Relaxed structures from a DFT study of these cases:
- an O vacancy with 2 N in place of 2 O beside it near the interface of amorphous Al2O3 on bixbyite In2O3(001)
- an O vacancy near the interface of amorphous Al2O3 on bixbyite In2O3(001)

They can include metastable forms and reference structures, such as a clean host or a free molecule. Learned potentials proposed many of the starting structures, and made any amorphous part.

A periodic cell (Al44In48N2O135, charge +3, net moment 1 μB), relaxed in r2SCAN:
229
Lattice="10.1571 0 0 0 10.1571 0 0 0 26.5713" pbc="T T T"
O 8.837 6.431 0.018
O 6.567 4.162 0.061
O 2.014 4.593 0.348
O 3.905 9.555 0.317
In 2.713 7.852 0.967
In 7.912 2.773 1.099
In 0.107 5.027 1.116
In 0.245 9.913 1.073
In 5.329 0.631 1.219
In 7.63 7.817 1.166
In 2.737 2.823 1.259
In 5.372 5.484 1.262
O 9.327 1.3 2.068
O 1.235 6.495 2.135
O 6.317 9.146 2.129
O 4.254 4.064 2.23
O 4.027 6.828 2.327
O 1.74 9.213 2.401
O 3.693 1.354 2.534
O 8.769 4.167 2.48
O 6.825 6.37 2.529
O 9.101 8.713 2.477
O 6.542 1.784 2.596
O 1.395 3.658 2.701
In 7.828 0.145 3.303
In 2.691 5.263 3.293
In 0.482 7.769 3.637
In 4.937 2.668 3.745
In 10.005 2.669 3.667
In 5.546 7.762 3.655
In 2.705 0.137 3.971
In 7.792 5.203 4.049
O 4.019 8.69 4.746
O 8.769 1.231 4.849
O 1.362 1.653 4.804
O 6.463 3.639 4.825
O 9.126 6.772 4.782
O 6.82 9.162 4.849
O 3.662 4.102 4.892
O 1.735 6.313 4.864
O 9.203 3.98 5.249
O 6.321 6.397 5.229
O 1.279 9.062 5.194
O 4.134 1.292 5.264
In 0.163 0.421 6.17
In 2.698 2.637 6.175
In 7.788 2.62 6.194
In 5.232 4.834 6.204
In 0.173 5.519 6.17
In 2.685 7.709 6.173
In 7.769 7.713 6.172
In 5.245 9.899 6.181
O 6.369 1.262 7.172
O 1.254 3.95 7.173
O 4.097 6.348 7.158
O 9.215 9.027 7.167
O 1.735 1.178 7.547
O 8.731 6.26 7.527
O 3.671 9.1 7.517
O 9.114 1.62 7.61
O 4.028 3.567 7.648
O 6.784 4.013 7.551
O 1.353 6.723 7.625
O 6.438 8.654 7.621
In 2.672 5.12 8.347
In 7.796 0.041 8.359
In 0.509 2.562 8.689
In 5.564 2.571 8.706
In 4.891 7.655 8.676
In 9.946 7.662 8.701
In 2.673 0.013 9.036
In 7.782 5.097 9.033
O 9.115 3.487 9.83
O 6.418 6.659 9.81
O 6.806 1.101 9.918
O 4.036 1.555 9.85
O 1.735 3.958 9.947
O 3.632 6.194 9.894
O 1.33 8.608 9.857
O 8.744 9.078 9.97
O 1.215 1.179 10.327
O 6.384 3.868 10.32
O 9.189 6.271 10.288
O 4.097 8.947 10.277
In 5.239 0.301 11.192
In 2.657 2.463 11.226
In 7.807 2.467 11.205
In 0.151 4.709 11.181
In 5.221 5.418 11.156
In 2.647 7.607 11.179
In 7.767 7.604 11.214
In 0.178 9.773 11.327
O 4.098 3.837 12.15
O 6.364 8.942 12.225
O 1.169 6.234 12.267
O 9.223 1.131 12.441
O 8.817 3.86 12.548
O 3.623 0.981 12.638
O 6.451 1.535 12.643
O 6.738 6.205 12.582
O 4.013 6.643 12.551
O 1.413 3.446 12.741
O 9.127 8.491 12.718
O 1.709 8.895 12.69
In 2.676 5.136 13.226
In 7.752 10.035 13.406
In 4.818 2.458 13.566
In 10.056 2.549 13.819
In 5.444 7.669 13.772
In 7.749 4.972 13.884
In 0.43 7.51 13.88
In 3.212 9.443 14.076
O 6.272 3.432 14.834
O 3.731 4.491 14.862
O 9.015 6.293 14.973
O 7.223 8.475 14.997
O 1.955 6.451 15.125
O 7.846 0.856 15.293
O 6.082 6.084 15.264
N 3.844 1.335 15.41
O 0.689 1.487 15.404
O 8.852 3.618 15.352
O 1.319 8.912 15.504
Al 7.529 2.504 15.745
Al 5.269 4.597 15.742
Al 7.538 6.912 15.958
N 3.081 1.784 16.148
O 1.14 4.172 16.203
Al 2.67 5.09 16.199
Al 0.439 0.015 16.434
Al 7.497 9.565 16.416
Al 9.632 5.087 16.601
Al 1.594 7.476 16.668
Al 1.347 2.498 16.836
O 9.166 9.311 17.025
O 7.878 5.484 17.128
O 4.362 4.202 17.156
O 0.056 6.746 17.241
O 6.212 0.054 17.389
O 6.995 2.634 17.378
O 2.737 6.311 17.517
O 7.104 7.849 17.455
O 0.674 1.153 17.789
O 1.423 8.675 18.086
O 9.579 3.961 18.186
O 2.152 3.158 18.378
Al 9.812 8.213 18.433
Al 7.84 3.694 18.531
Al 6.449 1.284 18.624
Al 3.912 3.375 18.618
Al 7.438 6.462 18.641
Al 5.958 8.754 18.71
O 4.265 8.946 18.735
Al 2.72 6.007 19.244
O 4.813 1.974 19.295
Al 0.76 3.781 19.339
Al 2.705 8.932 19.34
O 6.944 4.9 19.402
Al 0.722 0.821 19.517
O 8.87 7.125 19.565
O 7.519 2.317 19.696
O 3.888 4.744 19.727
O 6.168 7.216 19.665
O 9.74 9.611 19.744
O 6.905 9.969 19.72
O 2.384 0.428 19.949
O 1.316 5.254 20.04
O 0.211 2.366 20.264
O 2.432 7.426 20.281
Al 3.957 1.118 20.798
Al 6.009 5.784 20.76
Al 8.292 9.789 20.803
Al 6.502 2.688 21.082
Al 8.642 6.911 21.366
Al 3.873 4.445 21.542
O 3.229 2.634 21.6
O 5.603 4.101 21.608
O 4.497 6.294 21.591
O 5.608 1.327 21.733
Al 9.359 2.443 21.747
Al 1.662 6.351 21.683
O 3.809 9.618 21.81
O 7.405 5.825 21.865
O 7.897 8.456 21.902
O 9.119 0.695 22.025
O 7.832 3.118 22.118
O 10.097 6.306 22.131
Al 4.041 7.845 22.28
O 2.434 4.846 22.469
O 0.204 3.557 22.623
Al 1.903 3.021 22.823
O 1.482 1.109 22.892
O 2.399 7.531 22.865
Al 7.037 4.402 23.145
Al 2.932 0.126 23.196
Al 0.025 0.189 23.424
Al 5.749 1.272 23.511
Al 10.011 5.112 23.509
Al 6.952 8.397 23.467
O 5.227 7.921 23.626
O 0.098 8.686 23.962
O 6.952 10.147 24.003
O 4.123 1.034 24.117
O 6.157 2.873 24.094
O 8.481 4.778 24.242
O 6.157 5.522 24.183
O 7.97 7.457 24.512
O 1.774 3.301 24.605
O 0.939 5.99 24.62
Al 1.774 7.838 24.577
O 2.472 9.501 24.652
O 9.537 1.198 24.77
Al 4.877 6.5 24.926
O 4.155 4.71 25.308
Al 2.387 5.02 25.282
Al 7.985 0.475 25.396
Al 7.498 5.857 25.361
Al 9.465 7.883 25.438
O 3.165 6.925 25.474
Al 0.549 2.384 25.567
Al 5.311 3.377 25.566
Al 3.26 0.582 25.751
O 6.051 6.829 26.333
O 0.909 8.181 26.326
O 8.644 9.271 26.335
O 4.272 2.111 26.427
O 1.641 1.284 26.523
O 6.953 1.316 26.472
O 9.644 3.33 26.546

A periodic cell (Al44In48N2O135, charge +2), relaxed in r2SCAN:
229
Lattice="10.1571 0 0 0 10.1571 0 0 0 26.5713" pbc="T T T"
O 8.832 6.427 0.016
O 6.562 4.16 0.06
O 2.01 4.588 0.341
O 3.905 9.551 0.314
In 2.71 7.848 0.966
In 7.91 2.77 1.099
In 0.106 5.023 1.116
In 0.243 9.908 1.071
In 5.326 0.629 1.219
In 7.629 7.814 1.166
In 2.736 2.821 1.257
In 5.371 5.484 1.263
O 9.327 1.298 2.061
O 1.236 6.494 2.13
O 6.317 9.143 2.125
O 4.254 4.059 2.223
O 4.027 6.825 2.324
O 1.742 9.212 2.394
O 3.692 1.352 2.528
O 8.768 4.165 2.474
O 6.827 6.367 2.524
O 9.103 8.71 2.473
O 6.541 1.78 2.593
O 1.392 3.66 2.693
In 7.83 0.142 3.304
In 2.693 5.26 3.295
In 0.485 7.766 3.639
In 4.939 2.667 3.746
In 10.008 2.666 3.667
In 5.551 7.759 3.658
In 2.709 0.134 3.971
In 7.797 5.202 4.051
O 4.021 8.688 4.735
O 8.777 1.23 4.84
O 1.369 1.653 4.795
O 6.47 3.637 4.815
O 9.129 6.77 4.775
O 6.824 9.158 4.842
O 3.667 4.099 4.882
O 1.736 6.314 4.858
O 9.211 3.98 5.241
O 6.327 6.394 5.223
O 1.284 9.062 5.184
O 4.139 1.289 5.256
In 0.172 0.421 6.172
In 2.704 2.634 6.18
In 7.797 2.62 6.194
In 5.239 4.832 6.205
In 0.178 5.516 6.177
In 2.69 7.708 6.174
In 7.776 7.71 6.177
In 5.25 9.897 6.185
O 4.103 6.348 7.146
O 6.382 1.261 7.155
O 1.263 3.948 7.168
O 9.226 9.023 7.159
O 1.743 1.172 7.535
O 6.798 4.016 7.537
O 8.74 6.258 7.52
O 3.677 9.098 7.502
O 9.126 1.62 7.601
O 4.041 3.571 7.631
O 1.359 6.722 7.618
O 6.443 8.653 7.612
In 7.809 0.038 8.361
In 2.682 5.119 8.354
In 0.52 2.556 8.697
In 5.578 2.571 8.701
In 4.9 7.646 8.679
In 9.959 7.662 8.712
In 2.684 0.007 9.035
In 7.794 5.094 9.037
O 4.048 1.552 9.804
O 9.127 3.488 9.826
O 6.433 6.652 9.8
O 6.82 1.106 9.901
O 1.749 3.951 9.941
O 3.644 6.193 9.889
O 1.347 8.602 9.863
O 8.761 9.076 9.961
O 1.226 1.175 10.311
O 6.397 3.866 10.303
O 9.206 6.269 10.282
O 4.113 8.938 10.254
In 5.257 0.295 11.175
In 2.687 2.448 11.221
In 7.818 2.468 11.208
In 0.169 4.708 11.186
In 5.234 5.407 11.162
In 2.668 7.616 11.2
In 7.777 7.601 11.218
In 0.198 9.773 11.338
O 4.122 3.816 12.157
O 6.381 8.941 12.21
O 1.185 6.231 12.275
O 9.24 1.132 12.435
O 3.648 0.938 12.534
O 8.828 3.871 12.547
O 4.023 6.629 12.543
O 6.476 1.535 12.633
O 6.745 6.211 12.574
O 1.425 3.435 12.728
O 9.138 8.49 12.714
O 1.721 8.899 12.708
In 2.699 5.113 13.211
In 7.76 10.039 13.404
In 4.821 2.401 13.596
In 10.057 2.56 13.815
In 5.423 7.697 13.773
In 7.743 4.978 13.885
In 0.439 7.517 13.888
In 3.217 9.511 14.106
O 6.303 3.479 14.843
O 3.724 4.549 14.887
O 9.011 6.29 14.988
O 7.252 8.488 15.006
O 1.925 6.471 15.147
O 7.841 0.87 15.299
N 3.687 1.32 15.295
O 6.075 6.12 15.263
O 0.653 1.5 15.403
O 8.869 3.629 15.368
O 1.246 8.911 15.533
Al 7.535 2.525 15.744
Al 5.271 4.626 15.736
Al 7.536 6.92 15.958
N 3.058 1.857 16.121
O 1.139 4.176 16.233
Al 2.648 5.119 16.195
Al 0.391 0.044 16.423
Al 7.489 9.58 16.415
Al 9.622 5.082 16.598
Al 1.562 7.488 16.681
Al 1.387 2.482 16.828
O 7.861 5.475 17.139
O 9.141 9.336 17.069
O 4.424 4.241 17.184
O 0.029 6.75 17.262
O 6.199 0.049 17.397
O 7.011 2.619 17.387
O 2.723 6.321 17.529
O 7.09 7.844 17.465
O 0.661 1.161 17.793
O 1.415 8.66 18.125
O 9.572 3.979 18.208
O 2.167 3.156 18.393
Al 9.799 8.218 18.443
Al 7.837 3.703 18.528
Al 6.46 1.285 18.621
Al 3.928 3.384 18.602
Al 7.423 6.458 18.642
Al 5.957 8.757 18.712
O 4.269 8.975 18.787
Al 2.72 6.002 19.247
O 4.828 1.987 19.31
Al 0.765 3.779 19.331
O 6.938 4.896 19.419
Al 2.698 8.928 19.357
Al 0.72 0.822 19.512
O 8.852 7.131 19.577
O 7.529 2.317 19.703
O 3.888 4.741 19.739
O 6.154 7.213 19.674
O 6.91 9.97 19.723
O 9.743 9.612 19.767
O 2.378 0.429 19.963
O 1.316 5.252 20.05
O 0.218 2.366 20.27
O 2.451 7.416 20.302
Al 3.955 1.113 20.788
Al 5.997 5.78 20.762
Al 8.29 9.79 20.808
Al 6.49 2.686 21.072
Al 8.63 6.911 21.368
Al 3.866 4.436 21.547
O 3.227 2.624 21.612
O 5.596 4.094 21.622
O 4.495 6.281 21.614
O 5.605 1.321 21.735
Al 9.345 2.446 21.733
Al 1.653 6.34 21.681
O 3.804 9.613 21.818
O 7.392 5.828 21.875
O 7.891 8.458 21.91
O 9.106 0.701 22.034
O 7.819 3.117 22.118
O 10.086 6.302 22.133
Al 4.027 7.839 22.273
O 2.424 4.837 22.475
O 0.191 3.549 22.628
Al 1.891 3.014 22.819
O 1.474 1.105 22.9
O 2.388 7.52 22.871
Al 7.024 4.399 23.139
Al 2.928 0.127 23.196
Al 0.015 0.19 23.422
Al 5.744 1.27 23.509
Al 9.999 5.106 23.507
Al 6.941 8.393 23.466
O 5.216 7.918 23.626
O 0.09 8.687 23.962
O 6.942 10.142 24.007
O 4.119 1.031 24.121
O 6.154 2.867 24.099
O 8.471 4.774 24.241
O 6.148 5.516 24.187
O 7.961 7.454 24.512
O 1.768 3.295 24.604
O 0.927 5.985 24.622
Al 1.768 7.836 24.576
O 2.469 9.497 24.651
O 9.531 1.192 24.776
Al 4.868 6.497 24.922
O 4.146 4.705 25.302
Al 2.378 5.013 25.274
Al 7.979 0.47 25.396
Al 7.49 5.853 25.36
Al 9.458 7.879 25.434
O 3.158 6.921 25.474
Al 0.545 2.379 25.565
Al 5.304 3.376 25.564
Al 3.258 0.579 25.75
O 6.043 6.827 26.331
O 0.903 8.177 26.323
O 8.638 9.266 26.333
O 4.27 2.109 26.426
O 1.639 1.28 26.52
O 6.951 1.312 26.474
O 9.64 3.329 26.543

A periodic cell (Al44In48N2O135, charge +1, net moment 1 μB), relaxed in r2SCAN:
229
Lattice="10.1571 0 0 0 10.1571 0 0 0 26.5713" pbc="T T T"
O 8.829 6.419 0.007
O 6.558 4.154 0.052
O 2.006 4.578 0.328
O 3.904 9.544 0.308
In 2.706 7.842 0.963
In 7.907 2.764 1.099
In 0.107 5.014 1.119
In 0.24 9.903 1.071
In 5.322 0.625 1.22
In 7.629 7.809 1.164
In 2.734 2.818 1.256
In 5.372 5.482 1.264
O 9.323 1.296 2.056
O 1.234 6.492 2.124
O 6.317 9.14 2.119
O 4.25 4.057 2.216
O 4.026 6.824 2.318
O 1.741 9.21 2.387
O 3.688 1.351 2.524
O 8.761 4.165 2.469
O 6.826 6.367 2.52
O 9.101 8.708 2.466
O 6.537 1.78 2.588
O 1.385 3.663 2.684
In 7.827 0.142 3.308
In 2.691 5.262 3.3
In 0.482 7.765 3.641
In 4.935 2.668 3.749
In 10.003 2.669 3.671
In 5.546 7.762 3.662
In 2.702 0.137 3.974
In 7.793 5.205 4.054
O 4.013 8.694 4.734
O 8.771 1.236 4.839
O 1.365 1.659 4.792
O 6.464 3.643 4.814
O 9.121 6.777 4.774
O 6.817 9.163 4.84
O 3.663 4.104 4.878
O 1.73 6.321 4.857
O 9.207 3.986 5.238
O 6.321 6.401 5.22
O 1.274 9.069 5.181
O 4.133 1.296 5.255
In 0.165 0.427 6.179
In 2.696 2.643 6.186
In 7.789 2.628 6.201
In 5.231 4.842 6.21
In 0.169 5.525 6.185
In 2.682 7.718 6.181
In 7.77 7.718 6.185
In 5.243 9.907 6.192
O 6.372 1.272 7.164
O 1.256 3.959 7.169
O 4.097 6.362 7.151
O 9.217 9.033 7.167
O 1.732 1.184 7.535
O 6.791 4.029 7.539
O 8.733 6.267 7.524
O 3.667 9.111 7.505
O 9.115 1.629 7.602
O 4.032 3.586 7.631
O 1.351 6.736 7.621
O 6.435 8.664 7.614
In 7.799 0.05 8.376
In 2.675 5.135 8.363
In 0.505 2.571 8.703
In 5.569 2.587 8.709
In 4.891 7.661 8.69
In 9.951 7.674 8.725
In 2.673 0.024 9.041
In 7.783 5.108 9.046
O 4.035 1.571 9.803
O 9.111 3.5 9.836
O 6.424 6.669 9.808
O 6.809 1.121 9.921
O 1.737 3.972 9.94
O 3.635 6.213 9.904
O 1.337 8.62 9.873
O 8.748 9.09 9.975
O 1.215 1.196 10.316
O 6.383 3.882 10.313
O 9.193 6.286 10.292
O 4.105 8.96 10.262
In 5.241 0.321 11.19
In 2.679 2.477 11.216
In 7.796 2.486 11.231
In 0.159 4.726 11.191
In 5.224 5.427 11.178
In 2.663 7.646 11.217
In 7.762 7.618 11.234
In 0.187 9.795 11.348
O 4.113 3.835 12.175
O 6.358 8.959 12.229
O 1.178 6.257 12.278
O 9.222 1.151 12.449
O 3.634 0.972 12.534
O 8.824 3.88 12.559
O 6.728 6.233 12.584
O 4.013 6.655 12.564
O 6.441 1.558 12.678
O 1.415 3.462 12.726
O 9.128 8.509 12.729
O 1.715 8.936 12.727
In 2.686 5.137 13.22
In 7.743 10.057 13.409
In 4.756 2.414 13.64
In 10.07 2.567 13.825
In 5.375 7.751 13.804
In 7.729 4.989 13.875
In 0.442 7.532 13.887
In 3.185 9.627 14.149
O 6.282 3.47 14.847
O 3.724 4.527 14.879
O 9.008 6.285 14.986
O 7.247 8.492 15.012
O 1.931 6.459 15.151
O 7.872 0.872 15.316
O 6.066 6.132 15.261
N 3.826 1.337 15.379
O 0.748 1.47 15.354
O 8.866 3.619 15.375
O 1.267 8.904 15.541
Al 7.522 2.524 15.742
Al 5.27 4.64 15.731
Al 7.536 6.918 15.952
O 1.159 4.15 16.226
Al 2.661 5.111 16.202
Al 0.396 0.052 16.39
N 3.291 1.832 16.369
Al 7.505 9.578 16.415
Al 9.626 5.061 16.59
Al 1.566 7.476 16.683
Al 1.517 2.443 16.772
O 7.853 5.464 17.131
O 9.16 9.335 17.057
O 4.416 4.306 17.185
O 0.027 6.741 17.252
O 6.223 0.032 17.41
O 6.995 2.618 17.385
O 2.72 6.32 17.535
O 7.112 7.838 17.469
O 0.709 1.157 17.752
O 1.424 8.636 18.136
O 9.56 3.993 18.21
O 2.166 3.164 18.392
Al 9.807 8.21 18.432
Al 3.932 3.335 18.543
Al 7.835 3.699 18.518
Al 6.467 1.277 18.619
Al 7.433 6.447 18.637
Al 5.975 8.751 18.715
O 4.289 8.976 18.813
Al 2.739 5.97 19.245
O 4.857 1.986 19.331
Al 0.765 3.773 19.306
O 6.942 4.886 19.418
Al 2.709 8.91 19.357
Al 0.737 0.818 19.473
O 8.861 7.126 19.574
O 7.547 2.307 19.696
O 3.896 4.694 19.721
O 6.166 7.202 19.672
O 9.751 9.616 19.747
O 6.919 9.963 19.733
O 2.385 0.416 19.955
O 1.32 5.24 20.046
O 0.223 2.353 20.245
O 2.474 7.393 20.302
Al 3.962 1.095 20.78
Al 5.998 5.764 20.754
Al 8.306 9.78 20.8
Al 6.483 2.669 21.053
Al 8.632 6.898 21.361
Al 3.867 4.404 21.525
O 3.231 2.598 21.616
O 5.6 4.078 21.623
O 4.494 6.259 21.598
O 5.609 1.303 21.735
Al 9.341 2.437 21.701
Al 1.656 6.317 21.668
O 3.803 9.598 21.813
O 7.392 5.818 21.869
O 7.903 8.448 21.904
O 9.111 0.693 22.026
O 7.815 3.101 22.105
O 10.088 6.287 22.124
Al 4.022 7.819 22.254
O 2.429 4.815 22.461
O 0.188 3.534 22.606
Al 1.889 2.998 22.808
O 1.476 1.093 22.9
O 2.387 7.5 22.863
Al 7.022 4.382 23.128
Al 2.932 0.117 23.19
Al 0.014 0.185 23.416
Al 5.748 1.258 23.505
Al 10 5.088 23.496
Al 6.942 8.38 23.455
O 5.217 7.901 23.607
O 0.09 8.68 23.954
O 6.943 10.128 24.003
O 4.123 1.018 24.117
O 6.157 2.853 24.097
O 8.471 4.76 24.231
O 6.15 5.501 24.178
O 7.962 7.442 24.502
O 1.756 3.288 24.591
O 0.926 5.972 24.609
Al 1.768 7.824 24.568
O 2.473 9.483 24.643
O 9.528 1.184 24.77
Al 4.867 6.481 24.91
O 4.141 4.69 25.278
Al 2.375 5.004 25.262
Al 7.977 0.461 25.392
Al 7.49 5.841 25.353
Al 9.457 7.869 25.427
O 3.157 6.908 25.463
Al 0.541 2.373 25.561
Al 5.303 3.368 25.558
Al 3.257 0.57 25.745
O 6.039 6.816 26.319
O 0.903 8.166 26.311
O 8.637 9.256 26.324
O 4.267 2.103 26.419
O 1.638 1.273 26.509
O 6.949 1.304 26.468
O 9.636 3.322 26.537

A periodic cell (Al44In48N2O135, charge +2, net moment 2 μB), relaxed in r2SCAN:
229
Lattice="10.1571 0 0 0 10.1571 0 0 0 26.5713" pbc="T T T"
O 8.831 6.419 0.013
O 6.557 4.147 0.065
O 2.009 4.587 0.34
O 3.902 9.546 0.32
In 2.707 7.843 0.962
In 7.908 2.763 1.1
In 0.103 5.018 1.113
In 0.24 9.904 1.07
In 5.323 0.626 1.222
In 7.625 7.809 1.161
In 2.733 2.819 1.254
In 5.367 5.48 1.259
O 9.324 1.293 2.067
O 1.229 6.489 2.133
O 6.316 9.14 2.127
O 4.248 4.06 2.226
O 4.023 6.824 2.325
O 1.737 9.209 2.398
O 3.687 1.352 2.533
O 8.763 4.163 2.477
O 6.82 6.366 2.525
O 9.097 8.706 2.474
O 6.536 1.779 2.599
O 1.389 3.656 2.694
In 7.827 0.141 3.307
In 2.686 5.261 3.296
In 0.48 7.766 3.64
In 4.932 2.669 3.749
In 10.001 2.669 3.67
In 5.544 7.761 3.658
In 2.699 0.138 3.974
In 7.791 5.205 4.052
O 4.014 8.693 4.741
O 8.767 1.235 4.847
O 1.36 1.659 4.802
O 6.46 3.643 4.822
O 9.12 6.776 4.784
O 6.816 9.163 4.848
O 3.659 4.104 4.887
O 1.73 6.318 4.863
O 9.203 3.986 5.247
O 6.32 6.401 5.228
O 1.273 9.068 5.19
O 4.129 1.296 5.264
In 0.161 0.428 6.179
In 2.694 2.644 6.185
In 7.787 2.627 6.2
In 5.228 4.841 6.208
In 0.167 5.526 6.183
In 2.68 7.716 6.179
In 7.766 7.718 6.185
In 5.241 9.905 6.19
O 6.37 1.271 7.169
O 1.252 3.96 7.175
O 4.095 6.361 7.155
O 9.213 9.034 7.171
O 1.728 1.186 7.543
O 6.789 4.026 7.546
O 8.73 6.268 7.531
O 3.664 9.11 7.51
O 9.112 1.629 7.61
O 4.029 3.586 7.637
O 1.347 6.735 7.625
O 6.432 8.664 7.621
In 7.794 0.05 8.375
In 2.671 5.136 8.361
In 0.502 2.572 8.704
In 5.567 2.587 8.708
In 4.886 7.662 8.69
In 9.946 7.673 8.723
In 2.671 0.025 9.042
In 7.778 5.109 9.049
O 4.033 1.573 9.805
O 9.108 3.499 9.84
O 6.418 6.669 9.809
O 6.808 1.123 9.922
O 1.73 3.973 9.941
O 3.629 6.214 9.902
O 1.333 8.621 9.87
O 8.744 9.088 9.973
O 1.212 1.196 10.32
O 6.377 3.884 10.315
O 9.188 6.283 10.293
O 4.102 8.963 10.264
In 5.235 0.325 11.194
In 2.673 2.482 11.218
In 7.789 2.488 11.235
In 0.152 4.722 11.197
In 5.218 5.43 11.181
In 2.66 7.646 11.216
In 7.759 7.616 11.235
In 0.183 9.794 11.348
O 4.101 3.84 12.171
O 6.357 8.961 12.223
O 1.173 6.258 12.269
O 9.214 1.153 12.443
O 3.627 0.982 12.536
O 8.813 3.879 12.558
O 6.729 6.226 12.574
O 4.011 6.656 12.559
O 6.429 1.561 12.671
O 1.402 3.468 12.723
O 9.127 8.513 12.721
O 1.712 8.936 12.717
In 2.676 5.147 13.233
In 7.738 10.056 13.41
In 4.749 2.425 13.641
In 10.064 2.567 13.832
In 5.372 7.752 13.807
In 7.726 4.99 13.881
In 0.438 7.531 13.887
In 3.174 9.626 14.147
O 6.278 3.462 14.838
O 3.733 4.51 14.868
O 9.012 6.298 14.959
O 7.241 8.497 14.999
O 1.943 6.445 15.135
O 6.077 6.125 15.245
O 7.869 0.874 15.304
O 0.748 1.46 15.346
N 3.831 1.337 15.366
O 8.86 3.622 15.362
O 1.286 8.898 15.523
Al 7.52 2.522 15.744
Al 5.275 4.636 15.731
Al 7.545 6.924 15.944
O 1.16 4.142 16.209
Al 2.672 5.093 16.206
Al 0.413 0.039 16.393
N 3.29 1.824 16.354
Al 7.505 9.577 16.414
Al 9.632 5.059 16.597
Al 1.577 7.468 16.676
Al 1.513 2.441 16.772
O 9.167 9.327 17.036
O 7.862 5.476 17.109
O 4.4 4.297 17.172
O 0.034 6.738 17.235
O 6.224 0.038 17.402
O 6.998 2.622 17.386
O 2.721 6.312 17.528
O 7.115 7.843 17.456
O 0.715 1.153 17.748
O 1.424 8.64 18.116
O 9.564 3.991 18.204
O 2.166 3.166 18.383
Al 9.81 8.211 18.425
Al 7.843 3.682 18.533
Al 6.461 1.273 18.622
Al 3.932 3.338 18.551
Al 7.439 6.446 18.627
Al 5.972 8.747 18.708
O 4.283 8.954 18.778
Al 2.743 5.976 19.244
O 4.851 1.982 19.326
Al 0.77 3.774 19.308
Al 2.71 8.912 19.345
O 6.951 4.886 19.407
Al 0.738 0.819 19.473
O 8.868 7.122 19.563
O 7.544 2.298 19.7
O 3.902 4.699 19.718
O 6.171 7.199 19.659
O 9.747 9.617 19.734
O 6.912 9.958 19.729
O 2.389 0.415 19.948
O 1.326 5.24 20.044
O 0.222 2.355 20.242
O 2.466 7.4 20.294
Al 6.004 5.764 20.748
Al 3.961 1.099 20.785
Al 8.305 9.781 20.796
Al 6.489 2.667 21.063
Al 8.638 6.897 21.355
Al 3.871 4.41 21.525
O 3.232 2.603 21.614
O 5.604 4.081 21.619
O 4.497 6.265 21.589
O 5.609 1.304 21.738
Al 9.35 2.436 21.708
Al 1.661 6.322 21.668
O 3.805 9.601 21.814
O 7.396 5.819 21.865
O 7.907 8.448 21.9
O 9.117 0.69 22.023
O 7.822 3.102 22.108
O 10.093 6.289 22.123
Al 4.029 7.822 22.256
O 2.435 4.82 22.466
O 0.195 3.536 22.611
Al 1.895 3.002 22.814
O 1.48 1.095 22.905
O 2.393 7.503 22.863
Al 7.028 4.386 23.128
Al 2.935 0.116 23.194
Al 0.017 0.184 23.416
Al 5.749 1.258 23.508
Al 10.006 5.093 23.496
Al 6.948 8.381 23.452
O 5.222 7.9 23.61
O 0.095 8.68 23.96
O 6.946 10.128 24.005
O 4.124 1.019 24.123
O 6.16 2.853 24.1
O 8.476 4.764 24.233
O 6.153 5.501 24.183
O 7.965 7.446 24.506
O 1.761 3.292 24.6
O 0.928 5.977 24.615
Al 1.772 7.825 24.567
O 2.477 9.483 24.649
O 9.53 1.183 24.773
Al 4.871 6.486 24.912
O 4.146 4.695 25.299
Al 2.378 5.007 25.27
Al 7.497 5.846 25.349
Al 7.979 0.46 25.394
Al 9.463 7.871 25.43
O 3.16 6.912 25.47
Al 0.541 2.372 25.561
Al 5.305 3.368 25.561
Al 3.258 0.569 25.748
O 6.045 6.818 26.325
O 0.905 8.17 26.322
O 8.64 9.256 26.332
O 4.268 2.102 26.427
O 1.637 1.273 26.518
O 6.954 1.298 26.479
O 9.64 3.318 26.546
